Relaxed structures: Fm-3m Cs2PtCl6(100) on C2/c BiVO4(010)

1 cell of Cs2PtCl6(100) on 2 of BiVO4(010), with [01-1] along [100]; the film is strained by +0.8% and +0.7% in the plane and −0.6% along its normal. The learned potential PET-MAD placed the film on the substrate, for up to three pairs of terminations. DFT then relaxed up to 6 Å on each side of the interface, with the rest of the substrate held and the rest of the film rigid, and the same atoms of each slab alone.

The interface (16 Bi, 24 Cl, 8 Cs, 64 O, 4 Pt and 16 V atoms), relaxed in r2SCAN+rVV10:
132
Lattice="-5.1087 5.1177 0 -5.112 -5.1177 0 0 0 57.6" pbc="T T F"
O -4.595 -1.139 6.51
O -8.204 1.145 6.505
O -3.094 1.145 6.505
O -4.593 3.979 6.51
V -8.945 0.001 7.447
V -3.835 0.001 7.447
Bi -6.381 -2.555 7.481
Bi -6.38 2.562 7.481
O -7.616 -0.827 8.334
O -2.506 -0.827 8.334
O -5.147 -4.286 8.353
O -5.145 0.831 8.353
O -5.132 -1.796 9.286
O -7.636 1.801 9.293
O -2.525 1.801 9.293
O -5.131 3.321 9.286
V -3.833 -2.56 10.188
Bi -6.386 -0.001 10.19
Bi -1.275 -0.001 10.19
V -3.831 2.557 10.188
O -4.519 -3.791 11.134
O -8.263 -1.323 11.128
O -3.153 -1.323 11.128
O -4.517 1.327 11.134
O -5.676 -1.288 12.236
O -7.1 1.288 12.236
O -1.99 1.288 12.236
O -5.674 3.829 12.236
V -6.389 -2.559 13.158
Bi -8.943 0 13.153
Bi -3.833 0 13.153
V -6.387 2.559 13.158
O -5.112 -3.282 14.074
O -7.666 -1.835 14.074
O -2.555 -1.835 14.074
O -5.11 1.835 14.074
O -5.111 -0.724 15.113
O -7.665 0.723 15.113
O -2.555 0.723 15.113
O -5.109 4.394 15.113
Bi -3.834 -2.559 16.034
V -6.388 0 16.029
V -1.278 0 16.029
Bi -3.832 2.559 16.034
O -5.676 -3.847 16.95
O -7.101 -1.271 16.95
O -1.991 -1.271 16.95
O -5.675 1.271 16.95
O -4.546 -1.271 18.018
O -8.23 1.271 18.018
O -3.12 1.271 18.018
O -4.544 3.847 18.018
Bi -6.389 -2.559 18.935
V -8.943 0 18.94
V -3.833 0 18.94
Bi -6.387 2.559 18.935
O -5.112 -4.394 19.856
O -7.666 -0.724 19.856
O -2.556 -0.723 19.856
O -5.11 0.723 19.856
O -5.111 -1.835 20.895
O -7.665 1.835 20.895
O -2.555 1.835 20.895
O -5.109 3.282 20.895
V -3.834 -2.559 21.811
Bi -6.388 0 21.816
Bi -1.278 0 21.816
V -3.832 2.559 21.811
O -4.547 -3.829 22.733
O -8.231 -1.288 22.733
O -3.12 -1.288 22.733
O -4.545 1.288 22.733
O -5.696 3.794 23.842
O -5.715 -1.332 23.854
O -7.069 1.328 23.853
O -1.958 1.324 23.863
V -6.394 -2.56 24.806
Bi -8.949 0.009 24.77
Bi -3.835 -0.022 24.791
V -6.389 2.568 24.792
O -5.083 -3.322 25.697
O -7.708 -1.799 25.702
O -2.578 -1.802 25.681
O -5.099 1.781 25.708
O -5.096 -0.854 26.622
O -2.623 0.818 26.641
O -5.071 4.284 26.602
O -7.751 0.827 26.662
V -6.41 -0.017 27.504
V -1.263 0.011 27.508
Bi -3.862 2.548 27.47
Bi -3.885 -2.597 27.56
O -5.595 -3.927 28.413
O -7.141 -1.157 28.469
O -1.948 -1.114 28.479
O -5.648 1.095 28.476
Cl -3.743 -2.744 31.047
Cs -6.293 -0.177 31.262
Cl -6.091 -2.776 33.436
Pt -3.754 -2.754 33.417
Cl -8.886 0.026 33.432
Cl -3.731 -0.417 33.455
Cl -6.525 2.386 33.455
Cl -3.761 -2.764 35.743
Cs -1.2 -0.201 35.932
Cs -6.316 -0.205 35.962
Cl -3.758 2.355 36.139
Cl -6.53 -2.767 38.474
Cl -8.868 -0.423 38.476
Cl -3.76 0.016 38.473
Cl -6.098 2.353 38.475
Pt -3.758 2.355 38.474
Cl -3.758 2.354 40.813
Cs -6.316 -0.203 40.996
Cs -1.206 -0.204 40.999
Cl -3.76 -2.762 41.183
Cl -6.1 -2.764 43.522
Pt -3.76 -2.763 43.522
Cl -3.757 -0.423 43.523
Cl -8.871 0.015 43.52
Cl -6.528 2.351 43.521
Cl -3.762 -2.765 45.861
Cs -1.206 -0.206 46.035
Cs -6.318 -0.206 46.105
Cl -3.757 2.354 46.301
Cl -6.528 -2.764 48.626
Cl -8.863 -0.427 48.631
Cl -3.763 0.007 48.619
Cl -6.099 2.34 48.627
Pt -3.758 2.35 48.636
Cs -1.208 -0.209 50.862
Cl -3.761 2.344 50.987

The strained slab of Fm-3m Cs2PtCl6(100) alone (24 Cl, 8 Cs and 4 Pt atoms), relaxed in r2SCAN+rVV10:
36
Lattice="-5.1087 5.1177 0 -5.112 -5.1177 0 0 0 33.6" pbc="T T F"
Cl -3.757 -2.788 6.836
Cs -6.314 -0.226 6.967
Cl -6.095 -2.792 9.197
Pt -3.756 -2.785 9.18
Cl -3.748 -0.446 9.194
Cl -8.874 -0.006 9.2
Cl -6.526 2.34 9.197
Cl -3.757 -2.781 11.516
Cs -1.203 -0.222 11.706
Cs -6.311 -0.222 11.762
Cl -3.758 2.34 11.938
Cl -6.529 -2.782 14.276
Cl -8.867 -0.437 14.278
Cl -3.76 0.001 14.275
Cl -6.098 2.339 14.277
Pt -3.758 2.34 14.277
Cl -3.758 2.34 16.616
Cs -6.315 -0.218 16.799
Cs -1.206 -0.218 16.801
Cl -3.759 -2.777 16.985
Cl -6.099 -2.779 19.324
Pt -3.759 -2.777 19.324
Cl -3.757 -0.437 19.325
Cl -8.87 0.001 19.323
Cl -6.528 2.336 19.323
Cl -3.762 -2.779 21.663
Cs -1.205 -0.221 21.838
Cs -6.317 -0.22 21.907
Cl -3.756 2.339 22.104
Cl -6.528 -2.778 24.428
Cl -8.862 -0.441 24.433
Cl -3.762 -0.007 24.421
Cl -6.099 2.325 24.429
Pt -3.757 2.335 24.438
Cs -1.207 -0.223 26.664
Cl -3.76 2.33 26.789

The interface (16 Bi, 24 Cl, 8 Cs, 64 O, 4 Pt and 16 V atoms), relaxed in r2SCAN+rVV10:
132
Lattice="-5.1087 5.1177 0 -5.112 -5.1177 0 0 0 60.48" pbc="T T F"
O -7.814 1.825 7.931
O -2.704 1.825 7.931
O -4.989 -1.79 7.96
O -4.987 3.327 7.96
V -3.837 -2.558 8.887
Bi -6.379 -0.02 8.918
Bi -1.269 -0.02 8.918
V -3.836 2.559 8.887
O -4.661 -3.889 9.773
O -8.112 -1.245 9.784
O -3.001 -1.245 9.784
O -4.659 1.229 9.773
O -5.63 -1.258 10.73
O -7.146 1.259 10.729
O -2.035 1.259 10.729
O -5.629 3.86 10.73
V -6.392 -2.56 11.629
Bi -8.941 0.001 11.633
Bi -3.83 0.001 11.633
V -6.391 2.558 11.629
O -5.154 -3.247 12.569
O -7.625 -1.872 12.574
O -2.515 -1.872 12.574
O -5.153 1.871 12.569
O -5.111 -0.724 13.661
O -7.665 0.723 13.661
O -2.555 0.723 13.661
O -5.109 4.394 13.661
Bi -3.834 -2.559 14.582
V -6.388 0 14.577
V -1.278 0 14.577
Bi -3.832 2.559 14.582
O -5.676 -3.847 15.499
O -7.101 -1.271 15.499
O -1.991 -1.271 15.499
O -5.675 1.271 15.499
O -4.546 -1.271 16.567
O -8.23 1.271 16.567
O -3.12 1.271 16.567
O -4.544 3.847 16.567
Bi -6.389 -2.559 17.483
V -8.943 0 17.488
V -3.833 0 17.488
Bi -6.387 2.559 17.483
O -5.112 -4.394 18.404
O -7.666 -0.724 18.404
O -2.556 -0.723 18.404
O -5.11 0.723 18.404
O -5.111 -1.835 19.443
O -7.665 1.835 19.443
O -2.555 1.835 19.443
O -5.109 3.282 19.443
V -3.834 -2.559 20.359
Bi -6.388 0 20.364
Bi -1.278 0 20.364
V -3.832 2.559 20.359
O -4.547 -3.829 21.281
O -8.231 -1.288 21.281
O -3.12 -1.288 21.281
O -4.545 1.288 21.281
O -5.676 -1.288 22.349
O -7.1 1.288 22.349
O -1.99 1.288 22.349
O -5.674 3.829 22.349
V -6.389 -2.559 23.27
Bi -8.943 0 23.265
Bi -3.833 0 23.265
V -6.387 2.559 23.27
O -5.112 -3.282 24.187
O -7.666 -1.835 24.187
O -2.555 -1.835 24.187
O -5.11 1.835 24.187
O -5.153 -0.695 25.28
O -7.62 0.69 25.284
O -2.514 0.687 25.297
O -5.159 4.442 25.297
Bi -3.823 -2.553 26.204
V -6.383 0.002 26.227
V -1.284 0.005 26.245
Bi -3.853 2.562 26.232
O -5.633 -3.799 27.143
O -7.165 -1.284 27.141
O -2.034 -1.307 27.132
O -5.633 1.295 27.123
O -4.665 -1.332 28.053
O -3.01 1.329 28.07
O -8.116 1.359 28.095
O -4.679 3.817 28.084
Bi -6.39 -2.552 28.911
V -8.973 0.039 28.949
V -3.821 -0.022 28.947
Bi -6.416 2.592 29.004
O -5.019 -4.315 29.892
O -2.642 -0.796 29.853
O -7.876 -0.688 29.947
O -4.944 0.68 29.916
Cl -6.614 2.585 32.501
Cs -9.161 0.023 32.713
Cl -3.842 -2.507 34.892
Cl -1.528 -0.193 34.894
Cl -6.592 0.25 34.903
Pt -6.613 2.587 34.87
Cl -4.276 2.566 34.899
Cl -6.618 2.593 37.196
Cs -9.176 0.035 37.416
Cs -4.064 0.034 37.386
Cl -6.623 -2.525 37.593
Pt -6.623 -2.524 39.928
Cl -4.283 -2.52 39.928
Cl -6.624 -0.185 39.927
Cl -1.51 0.254 39.93
Cl -3.851 2.595 39.929
Cl -6.623 -2.524 42.267
Cs -9.179 0.034 42.45
Cs -4.069 0.035 42.453
Cl -6.621 2.593 42.637
Cl -3.853 -2.523 44.976
Cl -1.513 -0.185 44.974
Cl -6.62 0.254 44.977
Pt -6.621 2.594 44.975
Cl -4.281 2.598 44.975
Cl -6.624 2.596 47.315
Cs -4.069 0.037 47.489
Cs -9.181 0.037 47.558
Cl -6.622 -2.523 47.755
Pt -6.623 -2.519 50.09
Cl -4.281 -2.523 50.08
Cl -6.626 -0.177 50.073
Cl -1.505 0.258 50.084
Cl -3.852 2.609 50.08
Cs -4.071 0.04 52.315
Cl -6.626 -2.513 52.441
